Relaxed crystal structures

ZrTiAs (I4/mmm), relaxed in r2SCAN:
{"group": "I4/mmm", "cell": {"a": 3.778, "c": 14.875}, "sites": [["Zr", "4e", 0, 0, 0.1791], ["Ti", "4c", 0, 0.5, 0], ["As", "4e", 0, 0, 0.3709]]}

ZrTi3 (P63/mmc), relaxed in r2SCAN:
{"group": "P6_3/mmc", "cell": {"a": 6.061, "c": 4.742}, "sites": [["Zr", "2c", "1/3", "2/3", 0.25], ["Ti", "6h", 0.8396, 0.6792, 0.25]]}

ZrTi3 (P63/mmc), relaxed in PBEsol:
{"group": "P6_3/mmc", "cell": {"a": 5.975, "c": 4.705}, "sites": [["Zr", "2c", "1/3", "2/3", 0.25], ["Ti", "6h", 0.8394, 0.6788, 0.25]]}

Zr2Ti3Os (R-3m), relaxed in r2SCAN:
{"group": "R-3m", "cell": {"a": 5.636, "c": 11.978}, "sites": [["Zr", "6c", 0, 0, 0.3756], ["Ti", "9d", 0.5, 0, 0.5], ["Os", "3a", 0, 0, 0]]}

Zr4Ti3 (P63/m), relaxed in r2SCAN:
{"group": "P6_3/m", "cell": {"a": 8.303, "c": 4.886}, "sites": [["Zr", "2c", "1/3", "2/3", 0.25], ["Zr", "6h", 0.4523, 0.0907, 0.25], ["Ti", "6h", 0.0377, 0.8211, 0.25]]}

ZrTi3N4 (Cmmm), relaxed in PBEsol:
{"group": "Cmmm", "cell": {"a": 6.083, "b": 8.6, "c": 3.045}, "sites": [["Zr", "2a", 0, 0, 0], ["Ti", "2b", 0.5, 0, 0], ["Ti", "4f", 0.25, 0.25, 0.5], ["N", "4h", 0.2625, 0, 0.5], ["N", "4i", 0, 0.2562, 0]]}

ZrTi4N (C2/c), relaxed in r2SCAN:
{"group": "C2/c", "cell": {"a": 13.365, "b": 5.224, "c": 5.7, "beta": 105.36}, "sites": [["Zr", "4e", 0, 0.1026, 0.25], ["Ti", "8f", 0.1036, 0.4129, 0.9403], ["Ti", "8f", 0.2098, 0.0725, 0.6631], ["N", "4c", 0.25, 0.25, 0]]}

ZrTi4Be5 (P4/mmm), relaxed in r2SCAN:
{"group": "P4/mmm", "cell": {"a": 2.977, "c": 14.88}, "sites": [["Zr", "1a", 0, 0, 0], ["Ti", "2g", 0, 0, 0.2093], ["Ti", "2g", 0, 0, 0.4032], ["Be", "1d", 0.5, 0.5, 0.5], ["Be", "2h", 0.5, 0.5, 0.1168], ["Be", "2h", 0.5, 0.5, 0.3062]]}

ZrBe (Pm-3m), relaxed in r2SCAN:
{"group": "Pm-3m", "cell": {"a": 3.163}, "sites": [["Zr", "1a", 0, 0, 0], ["Be", "1b", 0.5, 0.5, 0.5]]}

ZrTiPd (Amm2), relaxed in r2SCAN:
{"group": "Amm2", "cell": {"a": 8.597, "b": 5.466, "c": 9.233}, "sites": [["Zr", "4c", 0.1932, 0, 0], ["Zr", "4c", 0.3112, 0, 0.3353], ["Ti", "2a", 0, 0, 0.4885], ["Ti", "2b", 0.5, 0, 0.8059], ["Ti", "4d", 0, 0.2432, 0.2522], ["Pd", "4c", 0.2453, 0, 0.6633], ["Pd", "4e", 0.5, 0.2432, 0.0557]]}

ZrTiCu (I4mm), relaxed in r2SCAN:
{"group": "I4mm", "cell": {"a": 3.075, "c": 10.921}, "sites": [["Zr", "2a", 0, 0, 0], ["Ti", "2a", 0, 0, 0.3135], ["Cu", "2a", 0, 0, 0.6794]]}
